Relaxed structures from a DFT study of a Si dangling bond (backed by two Si and one O) near the interface of HfO2/SiO2 on Si(001)

They can include metastable forms and reference structures, such as a clean host or a free molecule. Learned potentials proposed many of the starting structures, and made any amorphous part.

A reaction's end (H4Hf33O130Si122, charge +1, net moment 1 μB), relaxed in r2SCAN:
289
Lattice="10.8885 0 0 0 10.8885 0 1.0762 -0.3654 37.9438" pbc="T T T"
O 2.857 2.751 0.141
O 8.319 8.125 0.186
Si 9.454 9.29 0.234
Si 4.049 3.864 0.26
Si 1.585 1.765 0.399
Si 1.946 7.006 0.377
Si 4.152 9.455 0.408
Si 7.517 1.81 0.534
Si 7.212 6.971 0.47
Si 9.187 3.59 0.572
Si 0.239 8.184 1.528
Si 2.804 0.064 1.585
Si 5.685 2.79 1.627
Si 8.486 0.038 1.69
Si 3.064 5.482 1.707
Si 5.624 8.181 1.712
Si 0.098 2.784 1.84
Si 8.316 5.389 1.775
Si 4.285 1.38 2.944
Si 1.56 4.179 3.048
Si 9.791 6.796 2.978
Si 1.541 9.531 2.994
Si 7.025 9.592 3.01
Si 6.935 4.109 3.14
Si 4.344 6.817 3.136
Si 9.785 1.307 3.177
Si 2.932 2.745 4.343
Si 8.399 8.177 4.335
Si 5.631 0.036 4.367
Si 8.353 2.715 4.428
Si 0.221 5.503 4.43
Si 2.918 8.202 4.389
Si 0.256 -0.037 4.479
Si 5.658 5.468 4.522
Si 1.612 1.385 5.77
Si 6.984 1.373 5.768
Si 4.252 4.084 5.782
Si 9.737 4.101 5.762
Si 7.065 6.847 5.788
Si 1.569 6.854 5.779
Si 9.731 9.505 5.773
Si 4.293 9.558 5.758
Si 2.954 0.032 7.149
Si 8.364 0.006 7.101
Si 0.218 2.738 7.119
Si 5.638 2.738 7.126
Si 2.915 5.476 7.123
Si 5.668 8.199 7.127
Si 8.397 5.46 7.151
Si 11.09 8.171 7.151
Si 4.317 1.39 8.517
Si 9.72 1.369 8.465
Si 1.565 4.122 8.484
Si 7.001 4.093 8.487
Si 4.299 6.816 8.482
Si 9.746 6.817 8.53
Si 1.569 9.54 8.488
Si 7.032 9.555 8.496
Si 11.058 -0.012 9.823
Si 8.349 2.716 9.842
Si 2.957 2.793 9.832
Si 2.952 8.188 9.845
Si 5.697 0.033 9.861
Si 5.652 5.454 9.856
Si 11.1 5.451 9.878
Si 8.37 8.185 9.874
Si 1.564 1.388 11.07
Si 9.685 4.092 11.191
Si 1.587 6.829 11.212
Si 6.992 6.823 11.222
Si 4.355 9.543 11.192
Si 7.029 1.367 11.282
Si 4.32 4.114 11.27
Si 9.708 9.545 11.264
Si 2.969 0.093 12.399
Si 11.062 2.663 12.43
Si 2.966 5.523 12.603
Si 8.342 5.468 12.577
Si 5.681 8.189 12.63
Si 11.112 8.181 12.577
Si 8.33 -0.031 12.695
Si 5.68 2.736 12.656
Si 1.53 4.048 13.709
Si 1.671 9.614 13.746
Si 4.281 1.318 13.931
Si 9.787 1.331 13.927
Si 9.736 6.822 13.935
Si 7.015 4.126 14.031
Si 4.255 6.925 14.048
Si 7.003 9.489 14.157
Si 2.624 2.525 15.068
Si 10.942 5.189 15.078
Si 0.559 0.189 15.167
Si 8.731 2.972 15.193
Si 3.279 8.779 15.225
Si 5.095 10.408 15.244
Si 5.849 5.771 15.315
Si 8.243 7.853 15.466
O 1.569 1.396 15.609
O 9.847 4.089 15.679
O 7.061 6.771 15.762
H 0.848 5.817 16.157
O 3.053 3.345 16.403
O 8.18 2.191 16.517
H 5.371 -0.044 16.643
O 11.197 10.25 16.564
O 5.109 5.418 16.723
O 2.486 8.654 16.688
O 8.909 8.107 16.954
Si 1.281 9.365 17.539
O 6.47 3.555 17.884
Si 7.855 2.724 18.012
Si 2.586 3.393 17.954
O 10.027 5.921 17.984
O 1.062 3.986 18.075
Si 5.309 4.654 18.125
Si 9.784 7.511 18.197
O 11.222 8.252 18.23
O 9.218 3.482 18.504
O 2.677 1.905 18.558
O 3.822 4.219 18.637
Si 10.496 4.504 18.644
O 1.964 10.268 18.695
O 7.444 1.514 18.976
O 5.946 5.575 19.297
Si 2.068 0.772 19.519
O 9.004 7.744 19.631
O 0.568 1.294 19.888
O 6.668 10.081 19.986
O 10.722 4.758 20.216
Si 7.534 0.555 20.258
O 9.13 0.266 20.439
Si 6.384 5.192 20.811
O 2.935 0.597 20.868
Si 10.393 1.043 21.052
O 7.829 4.54 21.089
Si 9.197 7.998 21.226
Hf 5.999 8.807 21.311
O 5.284 4.158 21.443
O 6.376 6.665 21.515
O 10.365 8.963 21.59
O 7.081 1.218 21.653
O 3.255 5.765 21.67
Hf 9.719 4.474 21.824
O 10.031 2.426 21.901
O 4.149 8.24 21.901
O 9.325 6.589 22.085
O 7.854 8.574 22.055
O 2.846 3.152 22.172
Si 3.889 4.371 22.197
O 1.549 7.704 22.156
O 11.05 0.291 22.334
Si 3.013 7.191 22.377
O 5.396 10.282 22.58
Hf 3.144 1.043 22.779
O 11.29 4.82 23.149
Hf 0.694 9.243 23.123
Hf 7.579 6.639 23.331
O 2.586 9.968 23.291
Hf 6.578 0.855 23.536
O 4.898 1.96 23.587
O 1.592 1.821 23.741
O 6.468 5.011 23.833
O 3.841 4.603 23.857
Hf 10.435 1.55 23.95
O 8.408 1.989 24.014
O 8.858 4.869 23.955
O 5.878 7.617 24.049
O 3.342 7.21 24.054
Hf 4.439 9.197 24.125
Hf 1.845 3.836 24.174
Hf 10.427 6.04 24.73
O 11.457 7.839 24.664
O 10.636 10.614 24.737
O 8.722 7.455 24.792
O 6.22 10.15 24.896
Hf 7.504 3.612 25.017
Hf 5.037 5.929 24.991
O 3.716 0.339 25.073
O 10.996 3.077 25.262
O 1.374 5.487 25.469
O 6.578 1.676 25.551
Hf 4.538 2.205 25.717
O 2.713 3.019 25.907
O 5.585 4.017 25.949
Hf 2.151 7.325 26.005
O 3.714 8.775 26.032
O 6.69 6.284 26.341
O 3.754 6.028 26.515
O 8.607 9.77 26.527
O 9.785 6 26.61
Hf 6.827 -0.238 26.753
Hf 8.297 7.587 26.784
Hf 10.526 10.427 26.785
O 1.459 0.781 26.869
O 7.991 3.763 26.915
O 1.282 9.127 26.875
Hf 3.028 10.479 26.906
O 9.925 1.456 27.044
Hf 0.936 2.722 27.15
O 4.686 0.906 27.366
O 6.492 8.833 27.576
Hf 6.503 4.922 27.899
O 9.974 7.945 28.026
O 1.927 6.901 28.068
O 7.258 1.133 28.203
O 10.387 3.915 28.207
O 2.232 3.802 28.328
Hf 8.87 2.501 28.375
O 4.892 3.684 28.485
Hf 3.373 5.483 28.488
O 8.025 6.168 28.556
Hf 9.957 5.86 28.745
O 5.21 6.407 28.859
O 2.794 9.694 28.873
O 10.623 10.334 28.883
Hf 0.838 8.515 28.972
Hf 5.586 1.88 29.202
O 0.928 1.87 29.367
O 7.292 3.471 29.408
Hf 5.748 8.344 29.394
O 5.385 10.48 29.686
O 3.717 1.502 29.912
O 11.067 6.948 30.125
Hf 2.357 2.978 30.194
O 9.277 1.886 30.276
O 2.886 5.154 30.39
O 7.362 8.2 30.374
Hf 3.579 10.362 30.538
Hf 10.894 0.495 30.582
O 9.536 4.67 30.744
O 0.955 9.361 30.888
O 4.412 8.473 30.958
O 5.852 2.493 31.242
Hf 7.926 3.248 31.386
O 1.946 0.841 31.623
O 1.059 3.692 31.66
Si 7.701 8.413 31.937
Si 10.579 4.51 31.956
O 3.51 3.398 32.061
O 7.062 4.934 32.07
Hf 11.152 7.878 32.124
O 9.164 7.857 32.203
O 9.874 0.081 32.272
O 7.447 9.961 32.31
Hf 2.513 5.192 32.441
O 2.398 7.236 32.356
Si 4.83 2.602 32.508
O 7.815 1.718 32.634
O 11.243 5.823 32.616
O 6.5 7.598 32.774
O 3.215 9.837 32.768
Si 8.403 0.25 32.913
O 4.249 1.131 32.906
Si 2.741 0.478 33.014
O 4.719 5.96 32.97
Hf 4.076 7.968 32.971
O 9.76 3.604 33.067
Si 6.373 5.941 33.091
O 5.438 3.325 33.841
O 11.189 8.736 33.921
O 1.91 0.788 34.328
O 2.444 5.192 34.421
O 8.254 0.068 34.54
O 7.18 5.833 34.507
Si 9.976 3.448 34.721
O 3.5 7.602 34.997
O 11.503 2.904 35.069
O 9.249 7.473 35.237
O 8.783 2.519 35.258
O 3.479 2.552 35.334
O 9.637 4.922 35.284
Si 10.743 8.151 35.341
Si 1.946 1.976 35.436
Si 5.107 2.806 35.362
Si 2.417 6.424 35.438
Si 7.805 1.249 35.544
O 6.19 1.578 35.523
Si 8.482 6.063 35.46
O 11.819 6.996 35.715
O 5.432 3.822 36.603
H 4.014 7.91 36.603
O 10.802 9.232 36.586
O 1.849 1.289 36.905
O 2.809 5.851 36.925
O 8.149 0.779 37.045
O 7.854 6.003 36.962
H 10.765 3.657 37.197
O 4.101 7.909 37.619
